Relaxed structures from a DFT study of these cases:
- a 2-atom Bi cluster on Cu(100)
- a single Bi adatom on Cu(100)
- a 3-atom Bi cluster on Cu(100)
- a 4-atom Bi cluster on Cu(100)

They can include metastable forms and reference structures, such as a clean host or a free molecule. Learned potentials proposed many of the starting structures, and made any amorphous part.

A slab (Bi4Cu80), relaxed in r2SCAN+rVV10 with the first 32 atoms held:
84
Lattice="10.0709 0 0 0 10.0709 0 0 0 25.6" pbc="T T F"
Cu 0 0 2
Cu 2.518 0 2
Cu 5.035 0 2
Cu 7.553 0 2
Cu 0 2.518 2
Cu 2.518 2.518 2
Cu 5.035 2.518 2
Cu 7.553 2.518 2
Cu 0 5.035 2
Cu 2.518 5.035 2
Cu 5.035 5.035 2
Cu 7.553 5.035 2
Cu 0 7.553 2
Cu 2.518 7.553 2
Cu 5.035 7.553 2
Cu 7.553 7.553 2
Cu 1.259 1.259 3.78
Cu 3.777 1.259 3.78
Cu 6.294 1.259 3.78
Cu 8.812 1.259 3.78
Cu 1.259 3.777 3.78
Cu 3.777 3.777 3.78
Cu 6.294 3.777 3.78
Cu 8.812 3.777 3.78
Cu 1.259 6.294 3.78
Cu 3.777 6.294 3.78
Cu 6.294 6.294 3.78
Cu 8.812 6.294 3.78
Cu 1.259 8.812 3.78
Cu 3.777 8.812 3.78
Cu 6.294 8.812 3.78
Cu 8.812 8.812 3.78
Cu 0 0 5.555
Cu 2.522 0 5.568
Cu 5.035 0 5.567
Cu 7.549 0 5.568
Cu 0 2.51 5.564
Cu 2.524 2.511 5.57
Cu 5.035 2.514 5.568
Cu 7.547 2.511 5.57
Cu 0 5.035 5.55
Cu 2.526 5.036 5.564
Cu 5.035 5.035 5.555
Cu 7.545 5.035 5.564
Cu 0 7.561 5.564
Cu 2.524 7.56 5.57
Cu 5.035 7.557 5.568
Cu 7.547 7.559 5.57
Cu 1.275 1.247 7.346
Cu 8.796 1.247 7.346
Cu 1.258 3.777 7.332
Cu 3.788 3.761 7.346
Cu 6.283 3.761 7.346
Cu 8.813 3.777 7.332
Cu 1.258 6.294 7.332
Cu 3.788 6.31 7.346
Cu 6.283 6.31 7.346
Cu 8.813 6.294 7.332
Cu 1.275 8.824 7.346
Cu 8.796 8.824 7.346
Cu 3.798 1.237 7.375
Cu 6.273 1.237 7.375
Cu 3.798 8.834 7.375
Cu 6.273 8.834 7.375
Cu 0 0 9.074
Cu 0 2.509 9.067
Cu 2.476 2.56 9.075
Cu 7.595 2.559 9.075
Cu 0 5.036 9.06
Cu 2.527 5.036 9.067
Cu 5.035 5.035 9.074
Cu 7.544 5.035 9.068
Cu 2.476 7.512 9.075
Cu 7.595 7.511 9.075
Cu 0 7.562 9.068
Cu 2.492 0 9.175
Cu 7.579 0 9.175
Cu 5.035 2.543 9.175
Cu 5.036 7.527 9.175
Cu 5.035 0 9.304
Bi 3.455 1.58 11.29
Bi 6.614 1.579 11.29
Bi 3.457 8.492 11.29
Bi 6.614 8.492 11.29

A slab (Bi4Cu80), relaxed in RPBE with the first 32 atoms held:
84
Lattice="10.3891 0 0 0 10.3891 0 0 0 26.409" pbc="T T F"
Cu 0 0 2.063
Cu 2.598 0 2.063
Cu 5.194 0 2.063
Cu 7.792 0 2.063
Cu 0 2.598 2.063
Cu 2.598 2.598 2.063
Cu 5.194 2.598 2.063
Cu 7.792 2.598 2.063
Cu 0 5.194 2.063
Cu 2.598 5.194 2.063
Cu 5.194 5.194 2.063
Cu 7.792 5.194 2.063
Cu 0 7.792 2.063
Cu 2.598 7.792 2.063
Cu 5.194 7.792 2.063
Cu 7.792 7.792 2.063
Cu 1.299 1.299 3.9
Cu 3.896 1.299 3.9
Cu 6.493 1.299 3.9
Cu 9.091 1.299 3.9
Cu 1.299 3.896 3.9
Cu 3.896 3.896 3.9
Cu 6.493 3.896 3.9
Cu 9.091 3.896 3.9
Cu 1.299 6.493 3.9
Cu 3.896 6.493 3.9
Cu 6.493 6.493 3.9
Cu 9.091 6.493 3.9
Cu 1.299 9.091 3.9
Cu 3.896 9.091 3.9
Cu 6.493 9.091 3.9
Cu 9.091 9.091 3.9
Cu 0 0 5.727
Cu 2.601 0 5.738
Cu 5.195 0 5.737
Cu 7.789 0 5.738
Cu 0 2.589 5.736
Cu 2.603 2.591 5.74
Cu 5.195 2.594 5.739
Cu 7.786 2.591 5.74
Cu 0 5.195 5.726
Cu 2.606 5.195 5.736
Cu 5.195 5.195 5.728
Cu 7.784 5.195 5.737
Cu 0 7.8 5.736
Cu 2.603 7.798 5.74
Cu 5.195 7.795 5.739
Cu 7.786 7.798 5.74
Cu 1.321 1.287 7.572
Cu 3.92 1.275 7.599
Cu 6.47 1.275 7.599
Cu 9.069 1.286 7.572
Cu 1.302 3.893 7.559
Cu 3.908 3.874 7.572
Cu 6.481 3.874 7.572
Cu 9.087 3.893 7.559
Cu 1.302 6.497 7.558
Cu 3.908 6.515 7.572
Cu 6.481 6.515 7.572
Cu 9.087 6.497 7.559
Cu 1.321 9.103 7.572
Cu 3.92 9.114 7.599
Cu 6.47 9.114 7.599
Cu 9.069 9.103 7.572
Cu 0 0 9.334
Cu 0 2.587 9.331
Cu 0 5.195 9.324
Cu 2.607 5.195 9.331
Cu 5.194 5.195 9.334
Cu 7.782 5.195 9.331
Cu 0 7.802 9.331
Cu 2.559 2.635 9.361
Cu 7.83 2.635 9.361
Cu 2.559 7.754 9.36
Cu 7.83 7.754 9.361
Cu 2.57 0 9.453
Cu 7.819 0 9.454
Cu 5.195 2.625 9.454
Cu 5.194 7.765 9.453
Cu 5.195 0 9.583
Bi 3.599 1.594 11.619
Bi 6.79 1.595 11.62
Bi 3.599 8.793 11.619
Bi 6.789 8.793 11.619

A slab (Bi4Cu80), relaxed in PBEsol with the first 32 atoms held:
84
Lattice="10.08 0 0 0 10.08 0 0 0 25.623" pbc="T T F"
Cu 0 0 2.002
Cu 2.52 0 2.002
Cu 5.04 0 2.002
Cu 7.56 0 2.002
Cu 0 2.52 2.002
Cu 2.52 2.52 2.002
Cu 5.04 2.52 2.002
Cu 7.56 2.52 2.002
Cu 0 5.04 2.002
Cu 2.52 5.04 2.002
Cu 5.04 5.04 2.002
Cu 7.56 5.04 2.002
Cu 0 7.56 2.002
Cu 2.52 7.56 2.002
Cu 5.04 7.56 2.002
Cu 7.56 7.56 2.002
Cu 1.26 1.26 3.783
Cu 3.78 1.26 3.783
Cu 6.3 1.26 3.783
Cu 8.82 1.26 3.783
Cu 1.26 3.78 3.783
Cu 3.78 3.78 3.783
Cu 6.3 3.78 3.783
Cu 8.82 3.78 3.783
Cu 1.26 6.3 3.783
Cu 3.78 6.3 3.783
Cu 6.3 6.3 3.783
Cu 8.82 6.3 3.783
Cu 1.26 8.82 3.783
Cu 3.78 8.82 3.783
Cu 6.3 8.82 3.783
Cu 8.82 8.82 3.783
Cu 0 0 5.557
Cu 2.525 0 5.57
Cu 5.04 0 5.571
Cu 7.555 0 5.57
Cu 0 2.512 5.565
Cu 2.527 2.514 5.571
Cu 5.04 2.515 5.571
Cu 7.554 2.514 5.571
Cu 0 5.04 5.552
Cu 2.528 5.04 5.565
Cu 5.04 5.04 5.558
Cu 7.552 5.04 5.565
Cu 0 7.568 5.565
Cu 2.526 7.566 5.571
Cu 5.04 7.565 5.571
Cu 7.554 7.566 5.571
Cu 1.275 1.249 7.347
Cu 8.805 1.249 7.347
Cu 1.259 3.781 7.332
Cu 3.791 3.765 7.347
Cu 6.289 3.765 7.347
Cu 8.821 3.781 7.332
Cu 1.259 6.299 7.332
Cu 3.791 6.315 7.347
Cu 6.289 6.315 7.347
Cu 8.821 6.299 7.332
Cu 1.275 8.831 7.347
Cu 8.805 8.831 7.347
Cu 3.801 1.239 7.38
Cu 6.279 1.239 7.38
Cu 3.801 8.841 7.38
Cu 6.279 8.841 7.38
Cu 0 0 9.072
Cu 0 2.511 9.065
Cu 2.476 2.564 9.076
Cu 7.604 2.564 9.076
Cu 0 5.04 9.056
Cu 2.529 5.04 9.065
Cu 5.04 5.04 9.072
Cu 7.551 5.04 9.065
Cu 2.476 7.516 9.076
Cu 7.604 7.516 9.076
Cu 0 7.569 9.065
Cu 2.491 0 9.172
Cu 7.589 0 9.173
Cu 5.04 2.549 9.173
Cu 5.04 7.531 9.173
Cu 5.04 0 9.304
Bi 3.47 1.569 11.274
Bi 6.61 1.57 11.274
Bi 3.47 8.51 11.274
Bi 6.609 8.511 11.274
